Relaxed structures: Fm-3m NaI(110) on Pnma MoO3(100)

3 cells of NaI(110) on 6 of MoO3(100), with [1-1-2] along [001]; the film is strained by +0.1% and −0.1% in the plane and +0.1% along its normal. The learned potential PET-MAD placed the film on the substrate, for up to three pairs of terminations. DFT then relaxed up to 6 Å on each side of the interface, with the rest of the substrate held and the rest of the film rigid, and the same atoms of each slab alone.

The interface (24 I, 36 Mo, 24 Na and 108 O atoms), relaxed in r2SCAN+rVV10:
192
Lattice="0 7.8029 0 -11.0606 0 0 0 0 51.2" pbc="T T F"
O -10.141 0.112 6.56
O -6.455 0.112 6.56
O -2.768 0.112 6.56
O -10.141 4.014 6.56
O -6.455 4.014 6.56
O -2.768 4.014 6.56
Mo -10.141 0.282 8.216
Mo -6.454 0.282 8.216
Mo -2.768 0.282 8.216
Mo -10.141 4.184 8.216
Mo -6.454 4.184 8.216
Mo -2.768 4.184 8.216
O -10.143 2.015 8.433
O -6.456 2.015 8.433
O -2.769 2.015 8.433
O -10.143 5.917 8.433
O -6.456 5.917 8.433
O -2.769 5.917 8.433
O -8.299 3.886 8.757
O -4.612 3.886 8.757
O -0.925 3.886 8.757
O -8.299 7.787 8.757
O -4.612 7.787 8.757
O -0.925 7.787 8.757
O -10.143 0.001 10.594
O -6.456 0.001 10.594
O -2.77 0.001 10.594
O -10.143 3.903 10.594
O -6.456 3.903 10.594
O -2.77 3.903 10.594
O -8.3 1.88 10.894
O -4.614 1.88 10.894
O -0.927 1.88 10.894
O -8.3 5.781 10.894
O -4.614 5.781 10.894
O -0.927 5.781 10.894
Mo -8.297 3.609 11.122
Mo -4.61 3.609 11.122
Mo -0.923 3.609 11.122
Mo -8.297 7.51 11.122
Mo -4.61 7.51 11.122
Mo -0.923 7.51 11.122
O -8.296 3.767 12.787
O -4.609 3.767 12.787
O -0.922 3.767 12.787
O -8.296 7.669 12.787
O -4.609 7.669 12.787
O -0.922 7.669 12.787
O -10.139 1.817 13.381
O -6.452 1.817 13.381
O -2.765 1.817 13.381
O -10.139 5.718 13.381
O -6.452 5.718 13.381
O -2.765 5.718 13.381
Mo -10.139 1.651 15.047
Mo -6.452 1.651 15.047
Mo -2.765 1.651 15.047
Mo -10.139 5.553 15.047
Mo -6.452 5.553 15.047
Mo -2.765 5.553 15.047
O -10.139 3.819 15.27
O -6.452 3.819 15.27
O -2.765 3.819 15.27
O -10.139 7.721 15.27
O -6.452 7.721 15.27
O -2.765 7.721 15.27
O -8.296 1.95 15.578
O -4.609 1.95 15.578
O -0.922 1.95 15.578
O -8.296 5.852 15.578
O -4.609 5.852 15.578
O -0.922 5.852 15.578
O -10.139 1.951 17.398
O -6.452 1.951 17.398
O -2.765 1.951 17.398
O -10.139 5.853 17.398
O -6.452 5.853 17.398
O -2.765 5.853 17.398
O -8.296 0.082 17.706
O -4.609 0.082 17.706
O -0.922 0.082 17.706
O -8.296 3.984 17.706
O -4.609 3.984 17.706
O -0.922 3.984 17.706
Mo -8.296 2.25 17.929
Mo -4.609 2.25 17.929
Mo -0.922 2.25 17.929
Mo -8.296 6.152 17.929
Mo -4.609 6.152 17.929
Mo -0.922 6.152 17.929
O -8.296 2.085 19.595
O -4.609 2.085 19.595
O -0.922 2.085 19.595
O -8.296 5.986 19.595
O -4.609 5.986 19.595
O -0.922 5.986 19.595
O -10.139 0.134 20.19
O -6.452 0.134 20.19
O -2.765 0.134 20.19
O -10.139 4.035 20.19
O -6.452 4.035 20.19
O -2.765 4.035 20.19
Mo -6.452 0.307 21.85
Mo -10.139 4.201 21.85
Mo -10.142 0.298 21.853
Mo -2.764 0.296 21.851
Mo -6.45 4.2 21.852
Mo -2.763 4.203 21.852
O -10.16 2.032 22.075
O -6.459 2.038 22.063
O -2.736 2.029 22.073
O -10.125 5.932 22.066
O -6.44 5.933 22.072
O -2.789 5.937 22.075
O -8.297 0.016 22.373
O -4.602 0.043 22.395
O -8.297 3.905 22.395
O -4.605 3.882 22.398
O -0.92 3.947 22.392
O -0.929 7.77 22.414
O -6.474 0.032 24.176
O -6.435 3.878 24.191
O -2.763 3.908 24.183
O -10.123 7.771 24.157
O -2.764 0 24.294
O -10.155 3.921 24.267
O -0.901 1.886 24.37
O -4.621 5.79 24.422
O -8.266 5.779 24.487
O -8.328 1.868 24.567
O -4.593 1.891 24.661
Mo -8.291 3.612 24.735
Mo -4.602 3.639 24.732
O -0.927 5.771 24.733
Mo -8.299 7.507 24.72
Mo -4.635 7.507 24.742
Mo -0.908 7.524 24.743
Mo -0.936 3.582 24.75
O -0.722 0.118 26.361
O -1.077 3.512 26.428
O -8.191 3.832 26.383
O -4.542 3.968 26.385
O -4.819 7.538 26.401
O -8.327 7.633 26.4
Na -0.916 2.268 28.611
I -6.406 2.163 28.685
Na -4.587 4.769 28.693
I -10.15 4.951 28.705
I -2.736 7.386 28.799
Na -8.277 7.464 28.777
Na -8.273 3.542 30.845
Na -4.595 0.93 30.93
I -10.143 0.985 30.898
I -2.73 3.518 30.897
I -6.419 6.11 30.907
Na -0.888 6.138 30.969
I -6.437 2.238 33.207
Na -0.901 2.244 33.206
I -10.103 4.841 33.215
Na -4.58 4.829 33.197
Na -8.274 7.446 33.189
I -2.745 7.438 33.234
I -10.115 0.938 35.467
Na -4.585 0.938 35.467
Na -8.272 3.539 35.467
I -2.741 3.539 35.467
I -6.428 6.14 35.467
Na -0.898 6.14 35.467
I -6.428 2.239 37.725
Na -0.898 2.239 37.725
I -10.115 4.84 37.725
Na -4.585 4.84 37.725
Na -8.272 7.441 37.725
I -2.741 7.441 37.725
I -10.115 0.938 39.983
Na -4.585 0.938 39.983
Na -8.272 3.539 39.983
I -2.741 3.539 39.983
I -6.428 6.14 39.983
Na -0.898 6.14 39.983
I -6.427 2.245 42.203
I -10.114 4.846 42.203
I -2.74 7.447 42.203
Na -0.891 2.244 42.335
Na -4.578 4.845 42.335
Na -8.265 7.446 42.335
Na -4.586 0.946 44.266
Na -8.273 3.547 44.266
Na -0.899 6.148 44.266
I -10.113 0.942 44.527
I -2.739 3.543 44.527
I -6.426 6.144 44.527

The strained slab of Fm-3m NaI(110) alone (24 I and 24 Na atoms), relaxed in r2SCAN+rVV10:
48
Lattice="0 7.8029 0 -11.0606 0 0 0 0 30.24" pbc="T T F"
I -6.423 2.252 7.196
I -10.11 4.853 7.196
I -2.737 7.454 7.196
Na -0.898 2.254 7.477
Na -4.585 4.855 7.477
Na -8.272 7.456 7.477
Na -4.578 0.951 9.38
Na -8.265 3.552 9.38
Na -0.891 6.152 9.38
I -10.112 0.954 9.542
I -2.738 3.555 9.542
I -6.425 6.156 9.542
I -6.425 2.249 11.728
I -10.112 4.85 11.728
I -2.738 7.451 11.728
Na -0.896 2.248 11.781
Na -4.583 4.849 11.781
Na -8.27 7.45 11.781
I -10.112 0.946 13.984
Na -4.581 0.946 13.984
Na -8.268 3.547 13.984
I -2.738 3.547 13.984
I -6.425 6.148 13.984
Na -0.894 6.148 13.984
I -6.425 2.246 16.242
Na -0.894 2.246 16.242
I -10.112 4.847 16.242
Na -4.581 4.847 16.242
Na -8.268 7.448 16.242
I -2.738 7.448 16.242
I -10.112 0.946 18.501
Na -4.581 0.946 18.501
Na -8.268 3.547 18.501
I -2.738 3.547 18.501
I -6.425 6.148 18.501
Na -0.894 6.148 18.501
I -6.423 2.252 20.72
I -10.11 4.853 20.72
I -2.736 7.454 20.72
Na -0.888 2.251 20.852
Na -4.575 4.852 20.852
Na -8.262 7.453 20.852
Na -4.582 0.953 22.784
Na -8.269 3.554 22.784
Na -0.896 6.155 22.784
I -10.109 0.95 23.044
I -2.736 3.551 23.044
I -6.422 6.152 23.044
